Relaxed surfaces of Ca2Cu3Zn8Al6 (P-1)

Miller indices refer to the conventional cell with roughly a = 6.7 Å, b = 6.7 Å, c = 6.7 Å, alpha = 83.3°, beta = 82.9°, gamma = 82.9°. A slab's termination, or an adsorbate's site, needn't be the most stable one. Unless it was free, the lattice is the bulk crystal's, which may come from another functional.

A (001) slab (24 Al, 8 Ca, 12 Cu and 32 Zn atoms), relaxed in r2SCAN:
76
Lattice="6.7171 0 0 -1.6543 13.3045 0 0 0 28.3443" pbc="T T F"
Cu -0.95 9.69 7.877
Al 0.869 5.097 8.427
Ca 4.248 5.093 8.438
Ca 3.438 11.746 8.413
Al -0.01 11.817 8.443
Zn 3.795 8.485 8.498
Zn 4.666 1.859 8.573
Zn -0.414 7.443 8.725
Zn 0.366 0.909 8.847
Zn 2.133 2.795 8.801
Zn 1.321 9.413 8.784
Zn 2.86 0.41 9.7
Zn 2.07 7.037 9.731
Al 6.258 3.363 10.114
Al 5.375 10.056 10.271
Al 5.335 0.578 10.803
Al 2.137 4.553 10.809
Cu 0.008 5.934 10.843
Al 4.549 7.268 10.775
Al 1.299 11.191 10.794
Cu 3.733 2.565 10.873
Cu 2.897 9.207 10.85
Cu -0.826 12.578 10.882
Al 1.247 1.837 11.474
Al 0.429 8.482 11.483
Zn 4.596 4.78 11.863
Zn 3.748 11.428 11.901
Zn 5.344 2.363 12.787
Zn 0.374 4.31 12.779
Zn 4.514 9.008 12.813
Zn -0.445 10.958 12.805
Ca 3.241 0.078 13.13
Zn 2.868 3.323 13.14
Al 5.832 6.682 13.149
Zn 2.046 9.953 13.146
Al 6.644 0.033 13.16
Ca 2.423 6.723 13.153
Cu 0.766 2.214 14.156
Cu -0.044 8.859 14.189
Zn 5.394 1.12 15.199
Ca 5.017 4.35 15.191
Al 1.608 4.391 15.195
Zn 4.572 7.749 15.204
Al 0.796 11.04 15.184
Ca 4.199 10.995 15.215
Zn 1.168 0.115 15.539
Zn 2.926 2.065 15.531
Zn 0.349 6.763 15.565
Zn 2.095 8.71 15.557
Zn 2.038 12.949 16.443
Zn 2.843 6.293 16.482
Al 0.294 2.591 16.861
Al -0.524 9.236 16.871
Cu 4.543 1.865 17.494
Cu 0.715 5.138 17.501
Al 5.303 6.52 17.535
Cu 3.707 8.508 17.471
Al 2.105 10.495 17.542
Cu -0.106 11.799 17.463
Al 2.891 3.805 17.569
Al 4.487 13.186 17.551
Al 2.065 1.017 18.073
Al 1.182 7.71 18.23
Zn 5.37 4.035 18.613
Zn 4.58 10.663 18.644
Zn 5.307 8.278 19.543
Zn 0.356 10.164 19.497
Zn 6.119 1.66 19.56
Zn 1.137 3.63 19.62
Zn 3.645 2.588 19.847
Zn 2.774 9.214 19.771
Al -0.146 5.976 19.917
Ca 3.192 5.98 19.907
Al -0.922 12.56 19.901
Ca 2.348 12.631 19.931
Cu 1.673 1.383 20.468

A (001) slab (12 Al, 4 Ca, 6 Cu and 16 Zn atoms), relaxed in r2SCAN with the first 13 atoms held:
38
Lattice="6.7035 0 0 0.8288 6.6658 0 0 0 27.3382" pbc="T T F"
Al 5.038 1.457 11.518
Zn 2.547 5.156 11.887
Zn 2.477 0.894 12.791
Zn 5.022 5.586 12.816
Ca 7.022 3.213 13.138
Zn 3.756 3.26 13.148
Al 7.503 6.586 13.166
Cu 4.606 1.042 14.172
Al 2.537 2.163 15.178
Ca 3.018 5.536 15.206
Zn 6.284 5.489 15.197
Zn 5.018 3.163 15.528
Zn 6.734 1.189 15.553
Cu 3.676 0.256 7.863
Al 1.704 1.476 8.438
Ca 2.193 4.865 8.408
Zn 5.449 4.812 8.498
Zn 5.93 0.494 8.789
Zn 4.229 2.474 8.793
Zn 6.682 2.924 9.726
Al 4.107 6.583 10.256
Al 2.463 2.678 10.803
Al 6.768 5.388 10.792
Cu 0.812 0.738 10.857
Cu 4.629 4.007 10.854
Zn 0.801 3.608 16.472
Al 4.184 0.634 16.864
Cu 1.686 1.353 17.458
Al 3.265 3.374 17.538
Cu 5.421 4.736 17.46
Al 0.887 6.083 17.534
Al 5.913 2.139 18.222
Zn 3.4 5.875 18.617
Zn 3.326 1.61 19.531
Zn 5.851 6.306 19.536
Zn 4.602 3.9 19.758
Al 0.781 0.619 19.898
Ca 1.186 3.919 19.894

A (010) slab (24 Al, 8 Ca, 12 Cu and 32 Zn atoms), relaxed in r2SCAN:
76
Lattice="6.7502 0 0 1.6603 13.3037 0 0 0 28.2798" pbc="T T F"
Cu 7.686 9.626 7.88
Ca 2.521 5.037 8.483
Zn 5.915 5.026 8.532
Zn 2.934 8.449 8.489
Ca 3.317 11.706 8.464
Zn 6.789 11.757 8.5
Zn 2.062 1.789 8.582
Al 7.157 7.373 8.685
Al 6.38 0.84 8.756
Zn 4.654 2.778 8.822
Zn 5.416 9.399 8.765
Al 3.875 0.369 9.733
Al 4.66 7.011 9.755
Al 0.493 3.324 10.103
Al 1.376 10 10.246
Zn 1.351 0.602 10.842
Zn 4.616 4.521 10.811
Zn 2.153 7.28 10.782
Zn 5.477 11.147 10.775
Cu 3.022 2.532 10.873
Cu 6.751 5.928 10.868
Cu 3.861 9.184 10.864
Cu 7.592 12.572 10.876
Al 5.521 1.817 11.451
Al 6.341 8.461 11.455
Al 2.138 4.762 11.814
Al 3.002 11.415 11.845
Zn 1.385 2.374 12.784
Al 6.371 4.333 12.785
Zn 2.223 9.011 12.8
Al 7.204 10.982 12.796
Zn 0.115 0.032 13.14
Ca 3.491 0.083 13.069
Zn 3.885 3.329 13.145
Zn 0.937 6.687 13.125
Ca 4.318 6.721 13.082
Zn 4.723 9.961 13.15
Cu 5.98 2.22 14.119
Cu 6.815 8.873 14.161
Zn 1.323 1.132 15.13
Zn 2.16 7.765 15.134
Zn 5.93 11.061 15.139
Ca 1.727 4.372 15.198
Zn 5.108 4.406 15.154
Ca 2.554 11.01 15.211
Al 5.591 0.111 15.484
Zn 3.822 2.082 15.48
Al 6.424 6.76 15.495
Zn 4.66 8.719 15.496
Al 4.704 12.982 16.435
Al 3.907 6.331 16.465
Al 6.454 2.632 16.825
Al 7.274 9.276 16.829
Cu 2.184 1.909 17.416
Cu 6.045 5.165 17.412
Cu 3.024 8.561 17.407
Zn 4.694 10.491 17.438
Cu 6.864 11.825 17.404
Zn 3.892 3.813 17.498
Zn 1.429 6.572 17.469
Zn 2.229 13.25 17.504
Al 4.669 1.093 18.034
Al 5.552 7.769 18.177
Al 1.385 4.082 18.524
Al 2.17 10.724 18.547
Zn 0.63 1.694 19.515
Zn 1.391 8.315 19.458
Al 6.416 10.253 19.523
Al 5.638 3.72 19.595
Zn 6.88 6.067 19.748
Zn 3.983 9.304 19.697
Zn 3.112 2.644 19.791
Ca 3.524 6.056 19.796
Zn 7.667 12.64 19.78
Ca 4.389 12.691 19.816
Cu 5.109 1.467 20.399

A (100) slab (24 Al, 8 Ca, 12 Cu and 32 Zn atoms), relaxed in r2SCAN:
76
Lattice="6.7502 0 0 -1.5769 13.3414 0 0 0 28.2423" pbc="T T F"
Cu 6.66 0.016 7.884
Zn 0.834 2.145 8.534
Ca 4.312 2.121 8.457
Al 3.865 5.486 8.468
Ca 3.488 8.768 8.479
Al 3.076 12.16 8.452
Zn 0.092 8.739 8.567
Al -1.092 11.107 8.696
Al -0.354 4.55 8.772
Zn 1.347 6.492 8.821
Zn 0.601 13.149 8.775
Zn 2.126 4.043 9.753
Zn 1.372 10.706 9.756
Al 5.482 7.004 10.111
Al 6.215 0.378 10.255
Zn 2.179 1.569 10.767
Cu 0.047 2.97 10.848
Zn 4.638 4.313 10.787
Zn 1.432 8.253 10.791
Cu -0.73 9.639 10.835
Zn 3.871 10.989 10.75
Cu 2.187 12.913 10.833
Cu 2.988 6.222 10.862
Al 0.486 5.511 11.435
Al -0.3 12.173 11.418
Zn 4.653 1.844 11.811
Zn 3.89 8.502 11.789
Al -0.374 8.044 12.741
Al 0.407 1.391 12.769
Zn 4.651 6.076 12.752
Zn 3.855 12.737 12.753
Ca 2.518 3.752 13.037
Ca 1.722 10.414 13.036
Al 2.925 0.368 13.093
Zn 5.887 3.726 13.102
Al 2.146 7.042 13.103
Zn 5.114 10.392 13.089
Cu 0.04 5.937 14.114
Cu -0.745 12.606 14.128
Zn 1.735 1.475 15.14
Al 4.697 4.833 15.149
Al 3.899 11.5 15.139
Ca 5.104 1.45 15.206
Ca 4.323 8.129 15.206
Zn 0.932 8.15 15.153
Al 0.465 3.81 15.473
Zn 2.19 5.805 15.489
Al -0.331 10.499 15.502
Zn 1.394 12.466 15.491
Zn 2.969 3.357 16.431
Zn 2.155 10.041 16.453
Al -0.405 6.37 16.824
Al -1.191 13.031 16.807
Cu 0.825 2.231 17.394
Cu 3.858 5.63 17.409
Cu 0.025 8.904 17.408
Cu 3.057 12.32 17.38
Zn 2.984 0.888 17.455
Zn 5.443 3.632 17.476
Zn 2.174 7.554 17.492
Zn 4.613 10.29 17.451
Al 1.407 4.823 17.988
Al 0.563 11.538 18.131
Zn 5.496 1.158 18.49
Zn 4.673 7.837 18.487
Zn 4.698 12.051 19.421
Al 1.226 0.651 19.471
Zn 5.444 5.393 19.467
Al 0.387 7.435 19.546
Zn 0.038 3.056 19.708
Zn -0.798 9.803 19.675
Ca 3.31 3.08 19.786
Al 2.969 6.383 19.79
Ca 2.557 9.775 19.763
Al 2.18 13.057 19.774
Cu 0.962 5.185 20.359

A (111) slab (18 Al, 6 Ca, 9 Cu and 24 Zn atoms), relaxed in r2SCAN with the first 19 atoms held:
57
Lattice="8.8851 0 0 4.4005 7.7414 0 0 0 26.7816" pbc="T T F"
Ca 11.043 6.472 11.838
Al 8.448 1.329 11.93
Zn 3.486 3.603 11.946
Zn 9.756 3.633 11.943
Zn 5.325 6.815 11.941
Zn 7.94 6.784 11.943
Al 4.848 1.347 11.956
Ca 6.653 3.945 12.048
Al 2.215 1.339 13.27
Al 4.398 5.207 13.922
Zn 8.848 5.232 13.915
Zn 6.637 1.363 13.955
Cu 4.432 0.057 14.107
Cu 8.874 0.057 14.107
Cu 11.074 3.928 14.107
Zn 4.416 2.624 14.299
Al 8.865 2.649 14.292
Zn 6.627 6.493 14.259
Al 11.048 6.517 14.944
Ca 2.193 1.236 7.429
Al 4.02 3.856 7.494
Al 9.256 3.883 7.517
Zn 5.383 1.688 7.555
Zn 7.901 1.713 7.566
Zn 5.383 6.069 7.557
Zn 7.899 6.074 7.57
Ca 11.099 6.531 7.596
Al 6.635 3.888 8.786
Al 4.417 0.028 9.513
Zn 8.898 0.048 9.477
Zn 11.068 3.891 9.526
Cu 4.428 2.625 9.827
Cu 8.857 2.626 9.816
Cu 6.625 6.447 9.836
Zn 6.662 1.325 9.944
Al 4.423 5.183 9.929
Zn 8.85 5.164 9.957
Al 2.19 1.314 10.586
Ca 6.609 3.907 16.035
Zn 5.325 1.047 16.28
Zn 7.95 1.066 16.283
Zn 3.498 4.246 16.267
Zn 9.749 4.249 16.262
Al 4.813 6.538 16.303
Al 8.416 6.529 16.282
Ca 2.211 1.405 16.454
Al 11.06 6.548 17.87
Cu 6.628 1.485 18.394
Zn 4.441 2.717 18.38
Al 8.821 2.695 18.433
Cu 4.448 5.227 18.395
Cu 8.771 5.22 18.389
Zn 6.602 6.517 18.398
Zn 8.871 0.097 18.626
Zn 11.085 3.973 18.57
Al 4.418 0.116 18.666
Al 6.591 4.009 19.115

A (1-10) slab (18 Al, 6 Ca, 9 Cu and 24 Zn atoms), relaxed in r2SCAN with the first 19 atoms held:
57
Lattice="6.7502 0 0 -1.6186 9.9272 0 0 0 27.0739" pbc="T T F"
Al 0.479 1.483 11.961
Cu 3.002 2.501 11.972
Al 5.525 3.519 11.983
Zn 0.126 5.937 11.981
Ca 3.499 5.873 11.992
Zn 4.258 8.992 11.963
Ca 0.886 9.055 11.952
Zn 4.643 1.054 13.265
Zn 1.394 3.976 13.294
Al -1.159 7.465 13.772
Cu 0.042 0.025 14.193
Al 2.15 1.545 14.188
Zn 3.89 3.49 14.192
Cu -0.768 4.989 14.193
Zn 1.325 6.487 14.195
Al 3.065 8.433 14.199
Al -0.376 2.512 14.615
Zn 3.821 6.001 15.092
Zn 0.572 8.923 15.121
Ca 1.677 4.077 7.443
Zn 0.73 0.863 7.517
Ca 4.294 0.93 7.468
Zn 5.249 4.102 7.49
Al -0.283 6.488 7.558
Cu 2.177 7.453 7.632
Al 4.631 8.437 7.588
Zn 3.884 5.996 8.632
Zn 0.504 8.927 8.683
Al -0.367 2.494 9.303
Zn 2.132 1.506 9.647
Al 3.861 3.487 9.684
Al 1.358 6.473 9.742
Zn 3.023 8.464 9.766
Cu 0.042 0.007 9.856
Cu -0.804 4.988 9.853
Al -1.2 7.465 10.116
Zn 4.6 1.047 10.635
Zn 1.383 3.941 10.662
Ca 1.732 4.093 16.337
Ca 4.317 0.927 16.361
Zn 0.944 0.985 16.429
Zn 5.088 4.02 16.429
Al -0.291 6.468 16.354
Cu 2.198 7.479 16.441
Al 4.725 8.483 16.36
Zn 3.766 5.934 17.874
Zn 0.74 9.108 18.088
Al -0.33 2.503 18.439
Cu 6.71 0.015 18.49
Cu -0.657 5.026 18.52
Zn 3.164 8.402 18.647
Zn 2.096 1.652 18.674
Al 1.295 6.565 18.659
Al 3.998 3.465 18.798
Al -1.174 7.51 18.878
Zn 4.477 0.894 19.247
Zn 1.553 4.106 19.287

A (10-1) slab (18 Al, 6 Ca, 9 Cu and 24 Zn atoms), relaxed in r2SCAN with the first 19 atoms held:
57
Lattice="6.7171 0 0 1.6195 9.9542 0 0 0 27.0916" pbc="T T F"
Ca 2.47 0.856 11.962
Al 5.877 0.92 11.983
Al 1.702 3.954 12.007
Ca 5.109 4.018 12.028
Al 7.097 6.404 11.997
Cu 4.599 7.414 11.995
Al 2.102 8.424 11.993
Zn 3.001 5.926 13.313
Al 6.201 8.871 13.327
Zn 0.436 2.428 13.845
Zn 4.673 1.484 14.212
Zn 2.941 3.393 14.234
Cu 0.845 4.908 14.221
Zn 5.465 6.424 14.208
Zn 3.733 8.333 14.23
Cu 1.654 9.885 14.221
Zn 1.254 7.388 14.596
Al 2.205 0.946 15.115
Zn 5.405 3.891 15.129
Ca 3.313 5.891 7.432
Al 6.764 5.872 7.425
Al 2.446 9.028 7.47
Ca 5.882 9.009 7.486
Al 6.261 1.467 7.648
Al 1.35 3.44 7.633
Cu 3.789 2.471 7.661
Zn 2.124 1.001 8.74
Al 5.458 3.912 8.721
Zn 1.232 7.437 9.285
Zn 5.472 6.479 9.703
Zn 3.739 8.414 9.716
Zn 4.612 1.448 9.775
Zn 2.963 3.426 9.808
Cu 0.81 4.957 9.832
Cu 1.663 9.901 9.834
Zn 0.428 2.449 10.152
Al 2.994 5.979 10.652
Zn 6.206 8.875 10.663
Ca 3.303 5.797 16.302
Al 6.285 1.404 16.379
Al 1.311 3.398 16.378
Al 6.707 5.852 16.448
Ca 5.917 8.947 16.418
Cu 3.804 2.399 16.47
Al 2.503 8.9 16.473
Zn 2.323 0.754 18.132
Al 5.3 3.98 18.06
Cu 0.975 4.847 18.494
Zn 1.271 7.344 18.543
Cu 8.277 9.859 18.517
Zn 4.752 1.467 18.681
Zn 2.85 3.244 18.689
Zn 5.566 6.5 18.738
Zn 3.663 8.196 18.747
Zn 0.456 2.351 18.873
Zn 6.074 8.986 19.291
Al 3.183 5.679 19.387

A (01-1) slab (18 Al, 6 Ca, 9 Cu and 24 Zn atoms), relaxed in r2SCAN with the first 19 atoms held:
57
Lattice="6.7035 0 0 -1.6648 9.9277 0 0 0 27.141" pbc="T T F"
Zn 2.084 1.535 12.008
Ca 5.35 1.577 11.983
Al 3.366 3.966 12.006
Cu -0.836 4.986 11.996
Al 1.666 6.005 11.987
Ca -0.318 8.395 12.009
Zn 2.948 8.436 11.984
Al 0.774 3.503 13.319
Zn 4.226 6.442 13.308
Zn 3.35 0.034 13.814
Zn 0.875 0.976 14.214
Cu 2.93 2.515 14.233
Al 0.029 5.972 14.239
Cu 2.098 7.478 14.233
Al 4.166 8.985 14.226
Zn 4.986 4.053 14.251
Zn 2.511 4.996 14.651
Al 5.087 1.526 15.147
Zn -0.031 8.515 15.158
Ca 4.552 6.48 7.438
Ca 0.512 3.407 7.457
Zn 3.651 3.36 7.489
Zn 1.433 6.546 7.503
Cu 0.022 0.001 7.65
Al 2.48 0.99 7.565
Al 2.633 8.945 7.587
Al 0.037 8.457 8.646
Zn 5.02 1.457 8.669
Zn 2.519 4.969 9.279
Al 5.008 3.972 9.687
Zn 0.034 5.944 9.656
Al 0.848 1.013 9.759
Zn 4.209 8.958 9.809
Cu 2.957 2.481 9.856
Cu 2.082 7.469 9.856
Zn 3.347 0.008 10.13
Zn 0.796 3.546 10.66
Al 4.253 6.437 10.658
Al 2.466 1.061 16.406
Ca 0.49 3.486 16.438
Ca 4.521 6.554 16.351
Al 2.535 8.976 16.422
Cu 0.004 0.059 16.493
Zn 3.785 3.503 16.467
Zn 1.246 6.539 16.471
Zn 5.159 1.625 18.002
Al -0.158 8.381 18.031
Zn 2.514 5.059 18.55
Cu 2.213 7.529 18.532
Cu 2.838 2.545 18.564
Zn 0.093 5.886 18.724
Zn 4.082 9.12 18.731
Al 0.931 0.99 18.763
Al 4.876 4.121 18.834
Zn 3.355 0.069 18.913
Zn 0.65 3.465 19.349
Al 4.425 6.707 19.424
